Relaxed crystal structures

Zn2Co3Se5 (I-4m2), relaxed in r2SCAN:
{"group": "I-4m2", "cell": {"a": 3.955, "c": 27.889}, "sites": [["Zn", "4e", 0, 0, 0.1985], ["Co", "2a", 0, 0, 0], ["Co", "4e", 0, 0, 0.4024], ["Se", "2c", 0, 0.5, 0.25], ["Se", "4f", 0, 0.5, 0.0487], ["Se", "4f", 0, 0.5, 0.6468]]}

Mn2CoGe2 (I4/mmm), relaxed in r2SCAN:
{"group": "I4/mmm", "cell": {"a": 3.207, "c": 13.204}, "sites": [["Co", "2a", 0, 0, 0], ["Ge", "4e", 0, 0, 0.3988], ["Mn", "4e", 0, 0, 0.1955]]}

Li3Co5Fe2Se10 (P-4m2), relaxed in r2SCAN:
{"group": "P-4m2", "cell": {"a": 3.893, "c": 28.973}, "sites": [["Li", "1a", 0, 0, 0], ["Fe", "2f", 0.5, 0.5, 0.1033], ["Li", "2e", 0, 0, 0.2063], ["Co", "2f", 0.5, 0.5, 0.3083], ["Co", "2e", 0, 0, 0.4043], ["Co", "1c", 0.5, 0.5, 0.5], ["Se", "2g", 0, 0.5, 0.0562], ["Se", "2g", 0, 0.5, 0.8496], ["Se", "2g", 0, 0.5, 0.2637], ["Se", "2g", 0, 0.5, 0.6432], ["Se", "2g", 0, 0.5, 0.4521]]}

Cs3Co5Fe2Se10 (I-4m2), relaxed in r2SCAN:
{"group": "I-4m2", "cell": {"a": 3.948, "c": 66.184}, "sites": [["Cs", "2a", 0, 0, 0], ["Cs", "4e", 0, 0, 0.3877], ["Fe", "4f", 0, 0.5, 0.0561], ["Co", "4f", 0, 0.5, 0.1676], ["Co", "4f", 0, 0.5, 0.7089], ["Co", "2c", 0, 0.5, 0.25], ["Se", "4e", 0, 0, 0.4642], ["Se", "4e", 0, 0, 0.0763], ["Se", "4e", 0, 0, 0.1483], ["Se", "4e", 0, 0, 0.3116], ["Se", "4e", 0, 0, 0.2294]]}

CuCo3SnSe5 (P-4m2), relaxed in r2SCAN:
{"group": "P-4m2", "cell": {"a": 3.943, "c": 29.606}, "sites": [["Sn", "2g", 0, 0.5, 0.0703], ["Cu", "2g", 0, 0.5, 0.8204], ["Co", "2g", 0, 0.5, 0.269], ["Co", "2g", 0, 0.5, 0.6387], ["Co", "2g", 0, 0.5, 0.4538], ["Se", "1a", 0, 0, 0], ["Se", "2f", 0.5, 0.5, 0.1334], ["Se", "2e", 0, 0, 0.2241], ["Se", "2f", 0.5, 0.5, 0.3152], ["Se", "2e", 0, 0, 0.4076], ["Se", "1c", 0.5, 0.5, 0.5]]}

Mn5Co2Al3 (P4/mmm), relaxed in r2SCAN:
{"group": "P4/mmm", "cell": {"a": 2.794, "c": 16.516}, "sites": [["Al", "1a", 0, 0, 0], ["Co", "2h", 0.5, 0.5, 0.0868], ["Al", "2g", 0, 0, 0.174], ["Mn", "2h", 0.5, 0.5, 0.2779], ["Mn", "2g", 0, 0, 0.387], ["Mn", "1d", 0.5, 0.5, 0.5]]}

Mn4Co3Ni2Al6 (I4/mmm), relaxed in r2SCAN:
{"group": "I4/mmm", "cell": {"a": 2.831, "c": 46.064}, "sites": [["Co", "2a", 0, 0, 0], ["Al", "4e", 0, 0, 0.4693], ["Co", "4e", 0, 0, 0.0612], ["Al", "4e", 0, 0, 0.4084], ["Ni", "4e", 0, 0, 0.123], ["Al", "4e", 0, 0, 0.3449], ["Mn", "4e", 0, 0, 0.1922], ["Mn", "4e", 0, 0, 0.2698]]}

Mn7Co6Al7 (P4/mmm), relaxed in r2SCAN:
{"group": "P4/mmm", "cell": {"a": 2.828, "c": 30.84}, "sites": [["Al", "1a", 0, 0, 0], ["Co", "2h", 0.5, 0.5, 0.0456], ["Al", "2g", 0, 0, 0.0913], ["Co", "2h", 0.5, 0.5, 0.1369], ["Al", "2g", 0, 0, 0.1829], ["Co", "2h", 0.5, 0.5, 0.2286], ["Al", "2g", 0, 0, 0.2742], ["Mn", "2h", 0.5, 0.5, 0.3288], ["Mn", "2g", 0, 0, 0.3857], ["Mn", "2h", 0.5, 0.5, 0.4442], ["Mn", "1b", 0, 0, 0.5]]}

Mn6Co4Ga2Al3 (I4/mmm), relaxed in r2SCAN:
{"group": "I4/mmm", "cell": {"a": 2.827, "c": 47.234}, "sites": [["Al", "2a", 0, 0, 0], ["Co", "4e", 0, 0, 0.4702], ["Al", "4e", 0, 0, 0.0601], ["Co", "4e", 0, 0, 0.4101], ["Ga", "4e", 0, 0, 0.1202], ["Mn", "4e", 0, 0, 0.344], ["Mn", "4e", 0, 0, 0.1947], ["Mn", "4e", 0, 0, 0.2685]]}
